Relaxed structures from a DFT study of these cases:
- a top Zr atom (originally bonded to 6 F) carrying 1 acac (the surface has 1 F fewer) on β-ZrF4(-111)
- the reaction Zr* + 4 F* + Sn(acac)2(g) → Zr vacancy + ZrF3(acac)(g) + SnF(acac)(g) at a top Zr atom (originally bonded to 6 F) on β-ZrF4(-111)
- the reaction Zr* + F* + Sn(acac)2(g) → Zr(acac)* + SnF(acac)(g) at a top Zr atom (originally bonded to 6 F) on β-ZrF4(-111)
- the reaction Zr* + F* + Hacac(g) → Zr(acac)* + HF(g) at a top Zr atom (originally bonded to 6 F) on β-ZrF4(-111)
- the reaction Zr(acac)* + 3 F* → Zr vacancy + ZrF3(acac)(g) at a top Zr atom (originally bonded to 6 F) on β-ZrF4(-111)
- the reaction Zr* + 4 F* → Zr vacancy + ZrF4(g) at a top Zr atom (originally bonded to 6 F) on β-ZrF4(-111)
- the reaction Zr* + 4 F* + Hacac(g) → Zr vacancy + ZrF3(acac)(g) + HF(g) at a top Zr atom (originally bonded to 6 F) on β-ZrF4(-111)
- the etch reaction ZrF4(s) + Hacac(g) → ZrF3(acac)(g) + HF(g) of bulk ZrF4 (C2/c)

They can include metastable forms and reference structures, such as a clean host or a free molecule. Learned potentials proposed many of the starting structures, and made any amorphous part.

A slab (C5F107H7O2Zr27), relaxed in r2SCAN+rVV10 with the first 40 atoms held:
148
Lattice="12.5928 0 0 -5.6259 14.2797 0 0 0 30" pbc="T T F"
F 6.562 5.092 6
F 6.148 13.282 6.018
F -0.37 8.184 6.238
F 1.135 10.67 6.421
F 6.27 8.835 6.526
F -0.159 4.394 6.559
F 0.443 13.901 6.705
F 3.51 0.959 6.776
F 0.489 1.557 6.794
F 4.364 11.042 6.801
F -3.847 11.376 6.829
F 8.179 2.036 6.931
F 2.119 6.652 6.933
F -2.265 6.295 7.135
F 5.268 2.695 7.272
Zr 12.093 0.12 7.498
Zr 0.02 9.569 7.461
F -1.667 10.677 7.642
F 10.385 1.208 7.726
Zr 5.885 4.556 7.659
F 4.163 5.598 7.713
Zr 5.387 9.849 7.846
Zr 4.942 0.502 7.925
Zr -1.109 5.087 8.024
F 9.955 3.728 8.215
F 3.912 8.376 8.154
F -2.123 13.208 8.306
F -4.617 13.315 8.34
F 6.993 10.913 8.529
F 7.528 3.866 8.616
F 1.436 8.527 8.563
Zr -3.421 11.593 8.655
F 5.202 13.104 8.728
Zr 8.681 2.07 8.759
F 0.542 6.084 8.799
Zr 2.582 6.747 8.757
F -1.248 8.412 8.835
F 6.688 1.378 8.873
F 6.454 6.139 8.859
F 0.396 10.797 9.154
F 6.266 8.593 9.343
F -0.291 3.617 9.374
F -3.407 9.604 9.399
F 8.808 0.094 9.467
F -0.152 0.971 9.47
F 4.01 1.593 9.529
F 4.398 10.834 9.535
F 0.055 13.41 9.453
F 5.02 4.004 9.569
F 2.648 4.795 9.673
F -1.967 6.079 9.756
F 4.327 6.814 10.078
F 8.284 7.274 10.144
F 10.353 2.149 10.161
F -1.764 11.541 10.17
F 2.149 12.14 10.181
F 1.708 2.545 10.437
Zr -2.42 7.996 10.417
Zr 4.074 12.695 10.388
F -4.273 12.031 10.615
Zr 6.239 7.136 10.726
F 7.935 2.628 10.81
Zr 3.621 3.179 10.755
F 1.864 7.252 10.818
Zr 0.134 11.917 10.829
Zr -0.328 2.31 10.978
F -0.487 7.893 11.146
F 5.956 12.718 11.121
F 6.801 5.167 11.232
F 0.801 9.945 11.439
F 5.59 2.834 11.639
F 5.644 8.976 11.616
F -0.83 4.26 11.707
F -2.536 9.365 11.841
F -0.483 13.781 11.824
F 0.246 0.449 11.854
F 3.769 14.075 11.902
F 3.998 11.317 11.997
F 3.493 1.68 12.119
F 9.229 4.305 12.106
F -2.548 6.716 12.128
F 3.479 4.602 12.168
F 3.122 8.926 12.197
F -3.108 13.613 12.291
F 5.028 6.646 12.436
F 7.456 7.398 12.414
F 10.82 1.971 12.494
Zr 7.288 3.615 12.486
Zr 1.073 8.187 12.493
F -1.005 11.424 12.525
F 1.442 12.14 12.488
Zr 7.556 12.763 12.515
F 0.865 2.666 12.745
F 6.29 11.146 13.142
F -3.765 11.181 13.105
F -0.128 6.538 13.19
Zr -1.776 5.143 13.309
Zr 4.721 9.734 13.273
F 8.162 2.011 13.418
F 2.338 6.716 13.416
Zr 4.108 0.062 13.494
F -0.717 8.91 13.567
F 5.573 13.566 13.617
F 5.538 4.215 13.67
F 7.777 5.192 13.824
Zr 9.93 0.753 13.903
F 1.599 9.694 13.932
Zr 4.049 5.688 14.043
Zr -2.098 10.406 14.005
F 5.19 1.513 14.132
F 9.115 8.763 14.134
F 6.467 8.894 14.241
F -0.156 4.321 14.318
F -4.707 13.307 14.307
F 2.902 13.498 14.272
F 2.575 1.205 14.395
F 10.029 3.74 14.401
F 2.726 3.959 14.445
F 4.093 8.224 14.391
F 0.267 13.392 14.365
Zr 7.781 7.237 14.501
F 3.653 10.984 14.505
Zr 1.605 11.801 14.546
F -2.122 12.655 14.462
F 9.797 6.381 14.632
F 11.903 1.648 14.667
F 5.885 6.434 14.837
Zr 1.097 2.65 14.85
F -0.233 10.985 14.953
F 9.609 1.087 15.73
F -2.581 10.4 15.83
F 3.591 5.9 15.859
O 1.171 1.307 16.441
F 7.894 7.418 16.37
F 1.899 11.963 16.402
O 0.944 3.872 16.522
C 0.722 1.297 17.64
H 6.939 13.608 17.637
C 0.575 3.72 17.744
H -0.378 5.59 17.995
C 0.392 2.468 18.324
H -4.034 13.755 18.277
C -5.016 14.232 18.268
C 0.371 4.982 18.507
H 1.3 5.555 18.496
H 0.051 2.405 19.346
H -5.418 14.276 19.277
H 0.058 4.801 19.533

A slab (C5F107H7O2Zr27), relaxed in r2SCAN+rVV10 with the first 40 atoms held:
148
Lattice="12.5928 0 0 -5.6259 14.2797 0 0 0 30" pbc="T T F"
F 6.562 5.092 6
F 6.148 13.282 6.018
F -0.37 8.184 6.238
F 1.135 10.67 6.421
F 6.27 8.835 6.526
F -0.159 4.394 6.559
F 0.443 13.901 6.705
F 3.51 0.959 6.776
F 0.489 1.557 6.794
F 4.364 11.042 6.801
F -3.847 11.376 6.829
F 8.179 2.036 6.931
F 2.119 6.652 6.933
F -2.265 6.295 7.135
F 5.268 2.695 7.272
Zr 12.093 0.12 7.498
Zr 0.02 9.569 7.461
F -1.667 10.677 7.642
F 10.385 1.208 7.726
Zr 5.885 4.556 7.659
F 4.163 5.598 7.713
Zr 5.387 9.849 7.846
Zr 4.942 0.502 7.925
Zr -1.109 5.087 8.024
F 9.955 3.728 8.215
F 3.912 8.376 8.154
F -2.123 13.208 8.306
F -4.617 13.315 8.34
F 6.993 10.913 8.529
F 7.528 3.866 8.616
F 1.436 8.527 8.563
Zr -3.421 11.593 8.655
F 5.202 13.104 8.728
Zr 8.681 2.07 8.759
F 0.542 6.084 8.799
Zr 2.582 6.747 8.757
F -1.248 8.412 8.835
F 6.688 1.378 8.873
F 6.454 6.139 8.859
F 0.396 10.797 9.154
F 6.267 8.593 9.342
F -0.292 3.622 9.381
F -3.406 9.603 9.4
F 8.807 0.094 9.465
F -0.153 0.972 9.472
F 4.01 1.584 9.533
F 4.396 10.835 9.534
F 0.053 13.412 9.457
F 5.021 3.997 9.566
F 2.646 4.789 9.661
F -1.968 6.079 9.756
F 4.327 6.812 10.08
F 8.284 7.273 10.144
F 10.354 2.15 10.163
F -1.765 11.541 10.17
F 2.146 12.141 10.181
F 1.709 2.54 10.434
Zr -2.42 7.995 10.416
Zr 4.072 12.696 10.387
F -4.276 12.031 10.614
Zr 6.238 7.139 10.726
F 7.937 2.629 10.805
Zr 3.621 3.175 10.75
F 1.863 7.249 10.819
Zr 0.132 11.918 10.831
Zr -0.328 2.311 10.982
F -0.487 7.891 11.147
F 5.953 12.724 11.12
F 6.789 5.168 11.232
F 0.797 9.945 11.441
F 5.593 2.823 11.637
F 5.641 8.979 11.615
F -0.836 4.263 11.715
F -2.534 9.364 11.842
F -0.49 13.784 11.83
F 0.246 0.455 11.861
F 3.764 14.075 11.902
F 3.995 11.318 11.993
F 3.487 1.69 12.13
F 9.224 4.314 12.1
F 3.507 4.631 12.129
F -2.547 6.719 12.129
F 3.119 8.925 12.196
F -3.114 13.615 12.29
F 5.029 6.661 12.444
F 7.457 7.398 12.412
F 10.82 1.971 12.498
Zr 7.29 3.614 12.48
Zr 1.073 8.186 12.494
F -1.007 11.425 12.526
F 1.439 12.144 12.488
Zr 7.552 12.763 12.516
F 0.864 2.688 12.741
F 6.287 11.145 13.141
F -3.766 11.18 13.1
F -0.124 6.532 13.192
Zr -1.782 5.146 13.313
Zr 4.716 9.737 13.274
F 8.156 2.007 13.412
F 2.344 6.716 13.417
Zr 4.096 0.063 13.498
F -0.719 8.906 13.567
F 5.57 13.565 13.614
F 5.543 4.206 13.662
F 7.77 5.193 13.822
Zr 9.929 0.752 13.903
F 1.596 9.696 13.931
Zr 4.049 5.67 14.028
Zr -2.102 10.402 14.002
F 9.109 8.762 14.133
F 5.15 1.516 14.172
F 6.463 8.89 14.237
F -4.711 13.294 14.31
F 2.896 13.506 14.276
F 2.536 1.191 14.399
F 10.017 3.734 14.389
F 2.763 3.936 14.369
F -0.173 4.322 14.35
F 4.083 8.25 14.409
F 0.261 13.397 14.363
Zr 7.772 7.236 14.5
F 3.646 10.996 14.498
Zr 1.6 11.805 14.545
F -2.13 12.658 14.466
F 9.786 6.382 14.631
F 11.928 1.638 14.667
F 5.872 6.429 14.837
Zr 1.094 2.669 14.855
F -0.238 10.987 14.95
F 9.607 1.107 15.723
F -2.58 10.396 15.828
F 3.58 5.865 15.852
F 7.878 7.419 16.37
F 1.891 11.962 16.401
O 1.186 1.408 16.512
O 1.153 3.983 16.458
C 1.359 3.936 17.726
C 1.335 1.507 17.779
H 2.278 5.82 17.929
H -3.493 13.854 18.104
H 0.55 5.823 18.228
C 1.462 2.737 18.424
C 1.469 5.258 18.4
H -5.219 13.982 18.356
C 1.356 0.217 18.523
H 1.61 2.76 19.493
H 1.648 5.163 19.468
H 1.518 0.355 19.589

A slab (C5F107H7O2Zr27), relaxed in r2SCAN+rVV10 with the first 40 atoms held:
148
Lattice="12.5928 0 0 -5.6259 14.2797 0 0 0 30" pbc="T T F"
F 6.562 5.092 6
F 6.148 13.282 6.018
F -0.37 8.184 6.238
F 1.135 10.67 6.421
F 6.27 8.835 6.526
F -0.159 4.394 6.559
F 0.443 13.901 6.705
F 3.51 0.959 6.776
F 0.489 1.557 6.794
F 4.364 11.042 6.801
F -3.847 11.376 6.829
F 8.179 2.036 6.931
F 2.119 6.652 6.933
F -2.265 6.295 7.135
F 5.268 2.695 7.272
Zr 12.093 0.12 7.498
Zr 0.02 9.569 7.461
F -1.667 10.677 7.642
F 10.385 1.208 7.726
Zr 5.885 4.556 7.659
F 4.163 5.598 7.713
Zr 5.387 9.849 7.846
Zr 4.942 0.502 7.925
Zr -1.109 5.087 8.024
F 9.955 3.728 8.215
F 3.912 8.376 8.154
F -2.123 13.208 8.306
F -4.617 13.315 8.34
F 6.993 10.913 8.529
F 7.528 3.866 8.616
F 1.436 8.527 8.563
Zr -3.421 11.593 8.655
F 5.202 13.104 8.728
Zr 8.681 2.07 8.759
F 0.542 6.084 8.799
Zr 2.582 6.747 8.757
F -1.248 8.412 8.835
F 6.688 1.378 8.873
F 6.454 6.139 8.859
F 0.396 10.797 9.154
F 6.266 8.593 9.343
F -0.292 3.622 9.381
F -3.406 9.603 9.4
F 8.807 0.094 9.464
F -0.152 0.972 9.472
F 4.01 1.582 9.536
F 4.397 10.834 9.533
F 0.054 13.412 9.457
F 5.021 3.995 9.565
F 2.647 4.788 9.661
F -1.968 6.079 9.756
F 4.326 6.812 10.081
F 8.284 7.273 10.144
F 10.354 2.149 10.16
F -1.765 11.541 10.17
F 2.147 12.141 10.179
F 1.708 2.54 10.436
Zr -2.419 7.995 10.416
Zr 4.072 12.696 10.387
F -4.274 12.031 10.615
Zr 6.237 7.139 10.728
F 7.938 2.63 10.805
Zr 3.621 3.174 10.751
F 1.864 7.249 10.819
Zr 0.132 11.918 10.83
Zr -0.329 2.311 10.981
F -0.486 7.892 11.148
F 5.954 12.719 11.12
F 6.786 5.168 11.233
F 0.8 9.945 11.44
F 5.593 2.822 11.637
F 5.643 8.98 11.616
F -0.835 4.263 11.715
F -2.534 9.363 11.843
F -0.493 13.784 11.829
F 0.242 0.453 11.86
F 3.767 14.076 11.899
F 3.994 11.319 11.993
F 3.485 1.692 12.135
F 9.223 4.316 12.1
F 3.506 4.629 12.13
F -2.545 6.719 12.13
F 3.121 8.923 12.195
F -3.116 13.617 12.292
F 5.027 6.663 12.448
F 7.457 7.395 12.412
F 10.816 1.973 12.493
Zr 7.29 3.614 12.481
Zr 1.075 8.187 12.494
F -1.007 11.423 12.525
F 1.439 12.146 12.486
Zr 7.551 12.762 12.516
F 0.862 2.683 12.742
F 6.288 11.146 13.143
F -3.765 11.18 13.101
F -0.122 6.531 13.192
Zr -1.78 5.146 13.313
Zr 4.716 9.739 13.275
F 8.156 2.009 13.412
F 2.348 6.719 13.419
Zr 4.096 0.062 13.499
F -0.716 8.905 13.568
F 5.568 13.564 13.615
F 5.542 4.204 13.663
F 7.769 5.192 13.825
Zr 9.93 0.755 13.902
F 1.598 9.698 13.929
Zr 4.048 5.665 14.03
Zr -2.101 10.4 14.001
F 9.11 8.76 14.135
F 5.148 1.516 14.174
F 6.465 8.889 14.236
F -4.713 13.294 14.31
F 2.894 13.509 14.273
F 2.536 1.189 14.408
F 10.02 3.734 14.389
F 2.761 3.933 14.37
F -0.17 4.32 14.351
F 4.08 8.264 14.418
F 0.261 13.398 14.361
Zr 7.771 7.236 14.501
F 3.647 11.002 14.498
Zr 1.602 11.807 14.544
F -2.129 12.656 14.465
F 9.787 6.38 14.631
F 11.918 1.639 14.66
F 5.869 6.429 14.837
Zr 1.094 2.664 14.854
F -0.235 10.988 14.948
F 9.605 1.106 15.724
F -2.576 10.392 15.828
F 3.576 5.866 15.851
F 7.878 7.416 16.371
F 1.889 11.969 16.401
O 1.152 1.394 16.504
O 1.156 3.969 16.462
C 1.241 3.913 17.744
C 1.151 1.485 17.781
H 2.256 5.731 18.054
H 0.512 5.857 18.146
H -3.732 13.824 18.191
H -5.475 13.965 18.23
C 1.221 2.711 18.443
C 1.36 5.229 18.427
C 1.076 0.191 18.514
H 1.253 2.727 19.522
H 1.406 5.131 19.508
H 1.107 0.324 19.593

A slab (C5F107H7O2Zr27), relaxed in r2SCAN+rVV10 with the first 40 atoms held:
148
Lattice="12.5928 0 0 -5.6259 14.2797 0 0 0 30" pbc="T T F"
F 6.562 5.092 6
F 6.148 13.282 6.018
F -0.37 8.184 6.238
F 1.135 10.67 6.421
F 6.27 8.835 6.526
F -0.159 4.394 6.559
F 0.443 13.901 6.705
F 3.51 0.959 6.776
F 0.489 1.557 6.794
F 4.364 11.042 6.801
F -3.847 11.376 6.829
F 8.179 2.036 6.931
F 2.119 6.652 6.933
F -2.265 6.295 7.135
F 5.268 2.695 7.272
Zr 12.093 0.12 7.498
Zr 0.02 9.569 7.461
F -1.667 10.677 7.642
F 10.385 1.208 7.726
Zr 5.885 4.556 7.659
F 4.163 5.598 7.713
Zr 5.387 9.849 7.846
Zr 4.942 0.502 7.925
Zr -1.109 5.087 8.024
F 9.955 3.728 8.215
F 3.912 8.376 8.154
F -2.123 13.208 8.306
F -4.617 13.315 8.34
F 6.993 10.913 8.529
F 7.528 3.866 8.616
F 1.436 8.527 8.563
Zr -3.421 11.593 8.655
F 5.202 13.104 8.728
Zr 8.681 2.07 8.759
F 0.542 6.084 8.799
Zr 2.582 6.747 8.757
F -1.248 8.412 8.835
F 6.688 1.378 8.873
F 6.454 6.139 8.859
F 0.396 10.797 9.154
F 6.265 8.593 9.344
F -0.295 3.628 9.388
F -3.404 9.603 9.403
F 8.806 0.094 9.463
F -0.152 0.975 9.472
F 4.005 1.584 9.529
F 4.397 10.834 9.533
F 0.054 13.409 9.453
F 5.02 3.998 9.563
F 2.645 4.789 9.659
F -1.968 6.078 9.757
F 4.326 6.811 10.081
F 8.284 7.274 10.149
F 10.353 2.15 10.159
F -1.765 11.54 10.171
F 2.146 12.14 10.181
F 1.705 2.545 10.44
Zr -2.418 7.994 10.42
Zr 4.072 12.696 10.386
F -4.275 12.031 10.614
Zr 3.62 3.174 10.746
Zr 6.236 7.139 10.73
F 7.94 2.633 10.805
F 1.865 7.249 10.822
Zr 0.132 11.916 10.83
Zr -0.333 2.311 10.983
F 5.954 12.727 11.119
F 6.784 5.169 11.235
F -0.486 7.888 11.153
F 0.795 9.943 11.442
F 5.592 2.827 11.632
F 5.641 8.977 11.619
F -0.834 4.262 11.729
F -2.537 9.36 11.847
F -0.485 13.784 11.821
F 0.247 0.457 11.86
F 3.76 14.073 11.899
F 3.996 11.321 11.991
F 3.489 1.688 12.122
F 9.223 4.318 12.11
F 3.499 4.626 12.129
F -2.539 6.715 12.135
F 3.119 8.927 12.2
F -3.11 13.615 12.285
F 5.019 6.661 12.45
F 7.456 7.392 12.415
F 10.811 1.967 12.489
Zr 7.29 3.614 12.482
Zr 1.076 8.188 12.498
F -1.011 11.427 12.528
F 1.437 12.141 12.488
Zr 7.553 12.765 12.514
F 0.854 2.686 12.748
F 6.292 11.149 13.142
F -3.763 11.184 13.104
F -0.116 6.527 13.202
Zr -1.775 5.147 13.327
Zr 4.717 9.745 13.277
F 8.153 2.007 13.41
F 2.355 6.726 13.427
Zr 4.105 0.064 13.489
F -0.719 8.905 13.572
F 5.567 13.562 13.614
F 5.539 4.197 13.664
F 7.762 5.189 13.831
Zr 9.924 0.75 13.902
F 1.594 9.7 13.933
Zr 4.044 5.65 14.027
Zr -2.103 10.403 14.007
F 5.173 1.517 14.147
F 9.113 8.76 14.148
F 6.468 8.891 14.234
F -4.707 13.31 14.303
F 2.889 13.508 14.274
F 2.559 1.206 14.392
F 10.023 3.729 14.391
F 2.748 3.935 14.372
F -0.167 4.323 14.394
F 4.077 8.293 14.435
F 0.26 13.397 14.362
Zr 7.766 7.235 14.504
F 3.644 11.012 14.493
Zr 1.6 11.806 14.547
F -2.129 12.672 14.468
F 9.781 6.378 14.636
F 11.903 1.636 14.656
F 5.861 6.432 14.831
Zr 1.08 2.645 14.858
F -0.242 10.988 14.954
F 9.587 1.112 15.718
F -2.6 10.429 15.829
F 3.584 5.855 15.852
O 1.148 1.304 16.448
F 7.865 7.411 16.374
F 1.885 11.966 16.404
O 1.206 3.879 16.517
H -3.385 13.599 17.637
C 1.566 1.324 17.657
C 1.598 3.754 17.738
H 2.503 5.64 17.973
C 1.841 2.517 18.328
C -3.927 14.27 18.307
H 0.817 5.585 18.447
H -4.924 13.84 18.434
C 1.757 5.03 18.486
H 2.195 0.044 19.272
H 2.174 2.481 19.354
H 2.049 4.869 19.52
